Relaxed surfaces of ZrTe (P-6m2)

Miller indices refer to the conventional cell with roughly a = 3.8 Å, c = 3.9 Å. A slab's termination, or an adsorbate's site, needn't be the most stable one. Unless it was free, the lattice is the bulk crystal's, which may come from another functional.

A (21-31) slab (8 Te and 8 Zr atoms), relaxed in r2SCAN with the first 8 atoms held:
16
Lattice="5.4269 0 0 -1.2457 7.5411 0 0 0 24.2887" pbc="T T F"
Te 0.159 5.835 6.185
Zr 2.874 6.01 7.18
Te 4.155 1.417 7.323
Zr 1.439 0.636 8.15
Zr 0.102 4.701 8.827
Te 2.802 4.4 9.61
Zr 2.847 7.321 9.807
Te 0.133 6.84 10.796
Zr 1.39 2.227 11.037
Te 4.134 1.763 11.955
Zr 4.18 4.702 12.118
Te 1.444 4.191 13.244
Zr 1.498 7.192 13.396
Zr 0.175 1.844 14.398
Te 4.225 6.516 14.454
Te 2.867 1.577 15.589

A (21-31) slab (8 Te and 8 Zr atoms), relaxed in r2SCAN with the first 8 atoms held:
16
Lattice="5.4269 0 0 -1.2457 7.5411 0 0 0 24.2887" pbc="T T F"
Te 2.861 1.542 6.183
Te 4.224 6.498 7.312
Zr 0.166 1.828 7.369
Zr 1.498 7.164 8.383
Te 1.446 4.154 8.54
Zr 4.181 4.66 9.61
Te 4.137 1.74 9.807
Zr 1.423 2.22 10.796
Te 0.15 6.833 10.925
Zr 2.847 7.224 11.891
Te 2.898 4.27 12.278
Zr 0.191 4.776 12.948
Zr 1.495 0.579 13.589
Te 4.212 1.341 14.384
Zr 2.932 5.975 14.609
Te 0.214 5.834 15.623

A (21-31) slab with H added as an adsorbate (1 H, 16 Te and 16 Zr atoms), relaxed in r2SCAN with the first 16 atoms held:
33
Lattice="4.1812 7.5411 0 -6.6726 7.5411 0 0 0 24.2887" pbc="T T F"
Te -3.811 9.083 6.183
Te 1.615 9.083 6.183
Te -1.203 6.498 7.312
Te -2.448 14.039 7.312
Zr 0.166 1.828 7.369
Zr -1.08 9.369 7.369
Zr -3.929 7.164 8.383
Zr 1.498 7.164 8.383
Te 1.446 4.154 8.54
Te 0.2 11.696 8.54
Zr -1.246 4.66 9.61
Zr -2.491 12.201 9.61
Te -1.29 1.74 9.807
Te -2.536 9.281 9.807
Zr -5.249 9.761 10.796
Zr 0.178 9.761 10.796
Te -5.257 6.802 11.048
Te 0.172 6.777 11.024
Zr -2.563 7.379 11.933
Zr 2.871 7.39 11.945
Te -3.837 11.958 12.239
Te -2.577 4.397 12.26
Zr -1.151 11.316 13.108
Zr 0.141 3.701 13.204
Zr 0.181 8.106 13.594
Zr -5.253 8.21 13.669
H 1.372 2.567 14.224
Te -2.456 8.999 14.485
Te 2.793 8.958 14.522
Zr 2.878 6.043 14.562
Zr -2.556 6.08 14.557
Te 0.168 5.658 15.445
Te -1.07 13.208 15.425

A (21-31) slab with H added as an adsorbate (1 H, 16 Te and 16 Zr atoms), relaxed in r2SCAN with the first 16 atoms held:
33
Lattice="4.1812 7.5411 0 -6.6726 7.5411 0 0 0 24.2887" pbc="T T F"
Te -3.811 9.083 6.183
Te 1.615 9.083 6.183
Te -1.203 6.498 7.312
Te -2.448 14.039 7.312
Zr 0.166 1.828 7.369
Zr -1.08 9.369 7.369
Zr -3.929 7.164 8.383
Zr 1.498 7.164 8.383
Te 1.446 4.154 8.54
Te 0.2 11.696 8.54
Zr -1.246 4.66 9.61
Zr -2.491 12.201 9.61
Te -1.29 1.74 9.807
Te -2.536 9.281 9.807
Zr -5.249 9.761 10.796
Zr 0.178 9.761 10.796
Te -5.3 6.832 10.908
Te 0.128 6.815 10.936
Zr -2.611 7.219 11.901
Zr 2.804 7.223 11.92
Te -3.725 11.851 12.227
Te -2.541 4.259 12.271
H 0.799 2.389 12.701
Zr 0.207 4.662 12.892
Zr -1.04 12.39 12.972
Zr -5.365 8.074 13.585
Zr 0.09 8.084 13.596
Te -2.615 8.833 14.424
Te 2.781 8.785 14.496
Zr -2.568 5.939 14.619
Zr 2.871 5.905 14.626
Te 0.144 5.72 15.577
Te -1.095 13.318 15.697

A (21-31) slab (16 Te and 16 Zr atoms), relaxed in r2SCAN with the first 16 atoms held:
32
Lattice="4.1812 7.5411 0 -6.6726 7.5411 0 0 0 24.2887" pbc="T T F"
Te -3.811 9.083 6.183
Te 1.615 9.083 6.183
Te -1.203 6.498 7.312
Te -2.448 14.039 7.312
Zr 0.166 1.828 7.369
Zr -1.08 9.369 7.369
Zr -3.929 7.164 8.383
Zr 1.498 7.164 8.383
Te 1.446 4.154 8.54
Te 0.2 11.696 8.54
Zr -1.246 4.66 9.61
Zr -2.491 12.201 9.61
Te -1.29 1.74 9.807
Te -2.536 9.281 9.807
Zr -5.249 9.761 10.796
Zr 0.178 9.761 10.796
Te -5.266 6.775 11.033
Te 0.161 6.776 11.033
Zr -2.568 7.379 11.922
Zr 2.859 7.378 11.922
Te -2.612 4.418 12.242
Te -3.859 11.958 12.242
Zr 0.076 3.782 13.093
Zr -1.17 11.326 13.093
Zr -5.248 8.138 13.605
Zr 0.18 8.138 13.605
Te -1.273 1.467 14.462
Te -2.52 9.01 14.461
Zr -2.547 6.073 14.551
Zr 2.88 6.071 14.551
Te 0.176 5.665 15.407
Te -1.069 13.206 15.409

A (21-31) slab with N added as an adsorbate (1 N, 16 Te and 16 Zr atoms), relaxed in r2SCAN with the first 16 atoms held:
33
Lattice="4.1812 7.5411 0 -6.6726 7.5411 0 0 0 24.2887" pbc="T T F"
Te -3.811 9.083 6.183
Te 1.615 9.083 6.183
Te -1.203 6.498 7.312
Te -2.448 14.039 7.312
Zr 0.166 1.828 7.369
Zr -1.08 9.369 7.369
Zr -3.929 7.164 8.383
Zr 1.498 7.164 8.383
Te 1.446 4.154 8.54
Te 0.2 11.696 8.54
Zr -1.246 4.66 9.61
Zr -2.491 12.201 9.61
Te -1.29 1.74 9.807
Te -2.536 9.281 9.807
Zr -5.249 9.761 10.796
Zr 0.178 9.761 10.796
Te -5.314 6.849 10.937
Te 0.13 6.776 10.984
Zr -2.622 7.219 11.898
Zr 2.782 7.257 11.973
Te -3.693 11.918 12.206
Te -2.566 4.27 12.276
N 0.678 2.388 12.777
Zr 0.213 4.352 12.891
Zr -1.047 12.376 12.998
Zr 0.056 8.058 13.62
Zr -5.422 8.197 13.624
Te -2.637 8.827 14.421
Zr -2.638 5.941 14.636
Zr 2.849 5.877 14.643
Te 2.635 8.692 14.742
Te 0.092 5.616 15.5
Te -1.142 13.287 15.734

A (21-31) slab with N added as an adsorbate (1 N, 16 Te and 16 Zr atoms), relaxed in r2SCAN with the first 16 atoms held:
33
Lattice="4.1812 7.5411 0 -6.6726 7.5411 0 0 0 24.2887" pbc="T T F"
Te -3.811 9.083 6.183
Te 1.615 9.083 6.183
Te -1.203 6.498 7.312
Te -2.448 14.039 7.312
Zr 0.166 1.828 7.369
Zr -1.08 9.369 7.369
Zr -3.929 7.164 8.383
Zr 1.498 7.164 8.383
Te 1.446 4.154 8.54
Te 0.2 11.696 8.54
Zr -1.246 4.66 9.61
Zr -2.491 12.201 9.61
Te -1.29 1.74 9.807
Te -2.536 9.281 9.807
Zr -5.249 9.761 10.796
Zr 0.178 9.761 10.796
Te -5.295 6.861 10.866
Te 0.18 6.791 10.987
Zr 2.896 7.243 11.938
Zr -2.575 7.27 11.955
Te -3.73 11.874 12.228
Te -2.495 4.179 12.271
Zr 0.226 4.563 12.946
Zr -0.961 12.579 13.077
Te -1.366 9.602 13.454
Zr -5.325 8.164 13.625
N -3.748 6.862 13.676
Zr 0.383 7.494 13.871
Te 2.86 8.743 14.547
Zr 2.889 5.811 14.697
Zr -2.644 5.644 14.78
Te 0.197 5.267 15.777
Te -1.222 13.11 16.004

A (21-31) slab (16 Te and 16 Zr atoms), relaxed in r2SCAN with the first 16 atoms held:
32
Lattice="4.1812 7.5411 0 -6.6726 7.5411 0 0 0 24.2887" pbc="T T F"
Te -3.811 9.083 6.183
Te 1.615 9.083 6.183
Te -1.203 6.498 7.312
Te -2.448 14.039 7.312
Zr 0.166 1.828 7.369
Zr -1.08 9.369 7.369
Zr -3.929 7.164 8.383
Zr 1.498 7.164 8.383
Te 1.446 4.154 8.54
Te 0.2 11.696 8.54
Zr -1.246 4.66 9.61
Zr -2.491 12.201 9.61
Te -1.29 1.74 9.807
Te -2.536 9.281 9.807
Zr -5.249 9.761 10.796
Zr 0.178 9.761 10.796
Te -5.279 6.833 10.924
Te 0.148 6.834 10.923
Zr -2.583 7.227 11.892
Zr 2.844 7.228 11.894
Te -2.529 4.268 12.282
Te -3.777 11.811 12.28
Zr 0.189 4.779 12.946
Zr -1.056 12.314 12.945
Zr -5.17 8.122 13.586
Zr 0.257 8.123 13.584
Te -2.452 8.894 14.385
Te 2.974 8.889 14.387
Zr -2.486 5.986 14.605
Zr 2.94 5.982 14.606
Te 0.221 5.841 15.621
Te -1.023 13.379 15.618

A (21-31) slab with N added as an adsorbate (1 N, 16 Te and 16 Zr atoms), relaxed in r2SCAN with the first 16 atoms held:
33
Lattice="4.1812 7.5411 0 -6.6726 7.5411 0 0 0 24.2887" pbc="T T F"
Te -3.811 9.083 6.183
Te 1.615 9.083 6.183
Te -1.203 6.498 7.312
Te -2.448 14.039 7.312
Zr 0.166 1.828 7.369
Zr -1.08 9.369 7.369
Zr -3.929 7.164 8.383
Zr 1.498 7.164 8.383
Te 1.446 4.154 8.54
Te 0.2 11.696 8.54
Zr -1.246 4.66 9.61
Zr -2.491 12.201 9.61
Te -1.29 1.74 9.807
Te -2.536 9.281 9.807
Zr -5.249 9.761 10.796
Zr 0.178 9.761 10.796
Te -5.234 6.852 10.925
Te 0.175 6.805 11.008
Zr 2.884 7.302 11.932
Zr -2.504 7.403 12.002
Te -3.935 11.875 12.237
Te -2.51 4.388 12.27
Zr -1.196 12.386 12.949
Zr 0.097 3.424 13.239
Te -1.162 9.638 13.436
Zr -5.253 7.891 13.689
Zr 0.426 7.447 13.834
N -3.261 7.497 14.02
Zr 2.831 5.834 14.622
Te 2.888 8.772 14.6
Zr -2.797 5.805 14.765
Te 0.102 5.159 15.616
Te -1.263 13.122 15.841

A (21-31) slab (16 Te and 16 Zr atoms), relaxed in r2SCAN with the first 16 atoms held:
32
Lattice="4.1812 7.5411 0 -6.6726 7.5411 0 0 0 24.2887" pbc="T T F"
Te -3.811 9.083 6.183
Te 1.615 9.083 6.183
Te -1.203 6.498 7.312
Te -2.448 14.039 7.312
Zr 0.166 1.828 7.369
Zr -1.08 9.369 7.369
Zr -3.929 7.164 8.383
Zr 1.498 7.164 8.383
Te 1.446 4.154 8.54
Te 0.2 11.696 8.54
Zr -1.246 4.66 9.61
Zr -2.491 12.201 9.61
Te -1.29 1.74 9.807
Te -2.536 9.281 9.807
Zr -5.249 9.761 10.796
Zr 0.178 9.761 10.796
Te -5.276 6.827 10.913
Te 0.172 6.787 11.026
Zr -2.579 7.27 11.882
Zr 2.871 7.344 11.931
Te -2.548 4.346 12.257
Te -3.839 11.913 12.258
Zr -1.099 12.359 12.979
Zr 0.133 3.677 13.146
Zr -5.234 8.082 13.601
Zr 0.159 8.109 13.602
Te -2.517 8.906 14.383
Te 2.889 8.965 14.492
Zr -2.602 6.02 14.603
Zr 2.92 6.036 14.574
Te 0.174 5.631 15.367
Te -1.098 13.356 15.701
